Relaxed structures: Fm-3m YH2(111) on Pmn21 Cu2HgSiSe4(110)

6 cells of YH2(111) on 1 of Cu2HgSiSe4(110), with [1-21] along [001]; the film is strained by +3.4% and −4.8% in the plane and +0.3% along its normal. The learned potential PET-MAD placed the film on the substrate, for up to three pairs of terminations. DFT then relaxed up to 6 Å on each side of the interface, with the rest of the substrate held and the rest of the film rigid, and the same atoms of each slab alone.

The interface (20 Cu, 48 H, 10 Hg, 40 Se, 10 Si and 24 Y atoms), relaxed in r2SCAN+rVV10:
152
Lattice="6.5741 0 0 0 10.4835 0 0 0 50.4" pbc="T T F"
Se 3.847 9.753 6.833
Se 0.986 1.954 7.349
Hg 6.305 10.172 7.489
Cu 3.158 1.23 7.921
Se 4.077 6.257 7.937
Si 3.347 8.302 8.538
Se 1.033 8.156 8.621
Cu 6.24 6.205 8.73
Se 4.399 2.766 9.172
Si 0.102 2.546 9.363
Se 1.03 4.6 9.722
Cu 3.456 4.909 9.774
Cu 0.017 9.26 10.504
Se 4.19 9.034 10.57
Se 0.636 1.053 11.033
Hg 3.308 1.071 10.975
Se 3.908 5.485 12.034
Hg 6.564 5.491 12.026
Cu 3.294 7.769 12.419
Se 0.908 8.002 12.445
Cu 0.007 1.874 13.19
Se 4.195 1.938 13.416
Si 3.34 4.045 13.735
Se 1.048 3.906 13.9
Se 4.335 8.804 14.305
Si 0.053 8.665 14.47
Se 0.908 0.288 14.789
Cu 3.294 0.352 15.015
Se 4.195 4.708 15.76
Cu 0.007 4.941 15.786
Se 0.621 7.225 16.171
Hg 3.277 7.219 16.179
Se 3.908 1.11 17.203
Hg 6.564 1.117 17.195
Cu 3.294 3.394 17.589
Se 0.908 3.627 17.614
Cu 0.007 7.983 18.36
Se 4.195 8.047 18.586
Si 3.34 10.154 18.904
Se 1.048 10.015 19.069
Se 4.335 4.43 19.475
Si 0.053 4.29 19.64
Se 0.908 6.397 19.958
Cu 3.294 6.461 20.184
Se 4.195 0.333 20.93
Cu 0.007 0.567 20.955
Hg 3.277 2.844 21.349
Se 0.621 2.851 21.341
Se 3.908 7.219 22.373
Hg 6.564 7.226 22.365
Cu 3.294 9.503 22.759
Se 0.908 9.736 22.784
Cu 0.007 3.609 23.529
Se 4.195 3.672 23.756
Si 3.34 5.779 24.074
Se 1.048 5.64 24.239
Se 4.335 0.055 24.644
Si 0.053 10.399 24.809
Se 0.908 2.022 25.128
Cu 3.294 2.086 25.354
Se 4.195 6.442 26.099
Cu 0.007 6.676 26.125
Hg 3.158 8.861 26.272
Se 0.592 8.952 26.524
Se 3.918 3.009 27.434
Hg 6.556 2.921 27.557
Se 0.894 5.525 28.052
Cu 3.305 5.264 28.176
Se 4.254 9.719 28.537
Cu 0.061 9.635 28.858
Si 3.564 1.416 29.096
Se 1.212 1.21 29.199
Si 0.073 6.072 30.125
Cu 3.326 8.268 30.28
Se 4.335 6.062 30.454
Se 0.91 8.137 30.815
Hg 4.376 2.483 31.268
Se 0.935 4.348 31.405
Cu 0.714 1.348 31.502
Se 4.201 9.995 31.754
H 2.004 6.368 33.199
Y 3.13 4.579 33.36
H 5.233 4.653 33.367
Y 6.459 6.335 33.39
H 5.26 8.044 33.467
Y 3.108 8.144 33.47
H 1.869 9.825 33.455
Y 6.328 9.907 33.538
H 1.934 2.903 33.591
Y 2.992 1.094 33.698
Y 6.336 2.868 33.677
H 5.199 1.099 34.326
H 4.14 6.327 34.336
H 0.877 4.674 34.444
H 0.893 8.076 34.369
H 0.929 1.104 34.54
H 4.147 2.974 34.476
H 4.073 9.756 34.565
H 6.323 6.366 35.749
H 3.02 4.626 35.772
H 3.023 8.08 35.817
H 6.323 9.827 35.844
H 3.025 1.122 35.923
H 6.331 2.881 35.912
Y 0.889 1.107 36.734
Y 4.16 2.887 36.708
Y 0.908 4.629 36.676
Y 4.166 6.35 36.654
Y 0.895 8.097 36.667
Y 4.172 9.838 36.712
H 5.318 1.123 37.409
H 2.031 2.873 37.389
H 5.34 4.623 37.377
H 2.053 6.366 37.376
H 5.335 8.088 37.377
H 2.039 9.838 37.388
H 0.925 1.117 38.892
H 4.212 2.864 38.892
H 0.925 4.612 38.892
H 4.212 6.359 38.892
H 0.925 8.106 38.892
H 4.212 9.853 38.892
Y 5.36 1.117 39.651
Y 2.073 2.865 39.651
Y 5.36 4.612 39.651
Y 2.073 6.359 39.651
Y 5.36 8.107 39.651
Y 2.073 9.854 39.651
H 3.22 1.118 40.433
H 6.507 2.865 40.433
H 3.22 4.612 40.433
H 6.507 6.36 40.433
H 3.22 8.107 40.433
H 6.507 9.854 40.433
H 5.398 1.115 41.941
H 2.111 2.863 41.941
H 5.398 4.61 41.941
H 2.111 6.357 41.941
H 5.398 8.104 41.941
H 2.111 9.852 41.941
Y 3.26 1.117 42.624
Y 6.547 2.864 42.624
Y 3.26 4.611 42.624
Y 6.547 6.359 42.624
Y 3.26 8.106 42.624
Y 6.547 9.853 42.624
H 1.101 1.119 43.565
H 4.388 2.866 43.565
H 1.101 4.614 43.565
H 4.388 6.361 43.565
H 1.101 8.108 43.565
H 4.388 9.855 43.565

The slab of Pmn21 Cu2HgSiSe4(110) alone (20 Cu, 10 Hg, 40 Se and 10 Si atoms), relaxed in r2SCAN+rVV10:
80
Lattice="6.5741 0 0 0 10.4835 0 0 0 38.4" pbc="T T F"
Se 3.847 9.753 6.773
Se 0.986 1.954 7.288
Hg 6.305 10.172 7.429
Cu 3.158 1.23 7.86
Se 4.077 6.257 7.876
Si 3.347 8.302 8.477
Se 1.033 8.156 8.56
Cu 6.24 6.205 8.67
Se 4.399 2.766 9.111
Si 0.102 2.546 9.302
Se 1.03 4.6 9.662
Cu 3.456 4.909 9.713
Cu 0.017 9.26 10.443
Se 4.19 9.034 10.509
Hg 3.308 1.071 10.915
Se 0.636 1.053 10.973
Se 3.908 5.485 11.973
Hg 6.564 5.491 11.965
Cu 3.294 7.769 12.359
Se 0.908 8.002 12.384
Cu 0.007 1.874 13.13
Se 4.195 1.938 13.356
Si 3.34 4.045 13.674
Se 1.048 3.906 13.839
Se 4.335 8.804 14.245
Si 0.053 8.665 14.409
Se 0.908 0.288 14.728
Cu 3.294 0.352 14.954
Se 4.195 4.708 15.699
Cu 0.007 4.941 15.725
Se 0.621 7.225 16.11
Hg 3.277 7.219 16.118
Se 3.908 1.11 17.143
Hg 6.564 1.117 17.135
Cu 3.294 3.394 17.528
Se 0.908 3.627 17.554
Cu 0.007 7.983 18.299
Se 4.195 8.047 18.525
Si 3.34 10.154 18.844
Se 1.048 10.015 19.009
Se 4.335 4.43 19.414
Si 0.053 4.29 19.579
Se 0.908 6.397 19.898
Cu 3.294 6.461 20.123
Se 4.195 0.333 20.869
Cu 0.007 0.567 20.894
Hg 3.277 2.844 21.288
Se 0.621 2.851 21.28
Se 3.908 7.219 22.312
Hg 6.564 7.226 22.304
Cu 3.294 9.503 22.698
Se 0.908 9.736 22.723
Cu 0.007 3.609 23.469
Se 4.195 3.672 23.695
Si 3.34 5.779 24.013
Se 1.048 5.64 24.178
Se 4.335 0.055 24.584
Si 0.053 10.399 24.748
Se 0.908 2.022 25.067
Cu 3.294 2.086 25.293
Se 4.195 6.442 26.038
Cu 0.007 6.676 26.064
Se 0.643 8.941 26.424
Hg 3.276 8.928 26.401
Se 3.925 2.914 27.447
Hg 0.025 2.853 27.502
Se 0.907 5.389 27.892
Cu 3.304 5.199 27.979
Cu 0.17 9.552 28.675
Se 4.319 9.827 28.723
Si 3.403 1.403 29.103
Se 1.116 1.18 29.316
Cu 2.971 8.214 29.703
Si 0.076 6.112 29.922
Se 4.33 6.274 29.867
Se 0.805 8.165 30.487
Cu 6.445 2.708 30.558
Hg 3.021 4.26 30.954
Se 4.274 1.995 31.128
Se 0.568 4.667 31.639

The strained slab of Fm-3m YH2(111) alone (48 H and 24 Y atoms), relaxed in r2SCAN+rVV10:
72
Lattice="6.5741 0 0 0 10.4835 0 0 0 24" pbc="T T F"
H 5.162 1.135 6.628
H 1.875 2.882 6.628
H 5.162 4.629 6.628
H 1.875 6.377 6.628
H 5.162 8.124 6.628
H 1.875 9.871 6.628
Y 2.998 1.135 7.592
Y 6.286 2.882 7.592
Y 2.999 4.629 7.592
Y 6.285 6.377 7.592
Y 2.998 8.124 7.592
Y 6.286 9.871 7.592
H 0.87 1.135 8.221
H 4.157 2.882 8.221
H 0.87 4.629 8.221
H 4.157 6.377 8.221
H 0.87 8.124 8.221
H 4.157 9.871 8.221
H 3.057 1.135 9.75
H 6.344 2.882 9.75
H 3.057 4.629 9.75
H 6.344 6.377 9.75
H 3.057 8.124 9.75
H 6.344 9.871 9.75
Y 0.926 1.135 10.497
Y 4.213 2.882 10.497
Y 0.926 4.629 10.497
Y 4.213 6.377 10.497
Y 0.926 8.124 10.497
Y 4.213 9.871 10.497
H 5.357 1.135 11.274
H 2.07 2.882 11.274
H 5.357 4.629 11.274
H 2.07 6.377 11.274
H 5.357 8.124 11.274
H 2.07 9.871 11.274
H 0.95 1.135 12.737
H 4.237 2.882 12.737
H 0.95 4.629 12.737
H 4.237 6.377 12.737
H 0.95 8.124 12.737
H 4.237 9.871 12.737
Y 5.385 1.135 13.496
Y 2.098 2.883 13.496
Y 5.385 4.63 13.496
Y 2.098 6.377 13.496
Y 5.385 8.124 13.496
Y 2.098 9.872 13.496
H 3.245 1.136 14.278
H 6.532 2.883 14.278
H 3.245 4.63 14.278
H 6.532 6.378 14.278
H 3.245 8.125 14.278
H 6.532 9.872 14.278
H 5.423 1.133 15.786
H 2.135 2.881 15.786
H 5.423 4.628 15.786
H 2.135 6.375 15.786
H 5.423 8.122 15.786
H 2.135 9.87 15.786
Y 3.285 1.135 16.469
Y 6.572 2.882 16.469
Y 3.285 4.629 16.469
Y 6.572 6.377 16.469
Y 3.285 8.124 16.469
Y 6.572 9.871 16.469
H 1.126 1.137 17.41
H 4.413 2.884 17.41
H 1.126 4.631 17.41
H 4.413 6.379 17.41
H 1.126 8.126 17.41
H 4.413 9.873 17.41
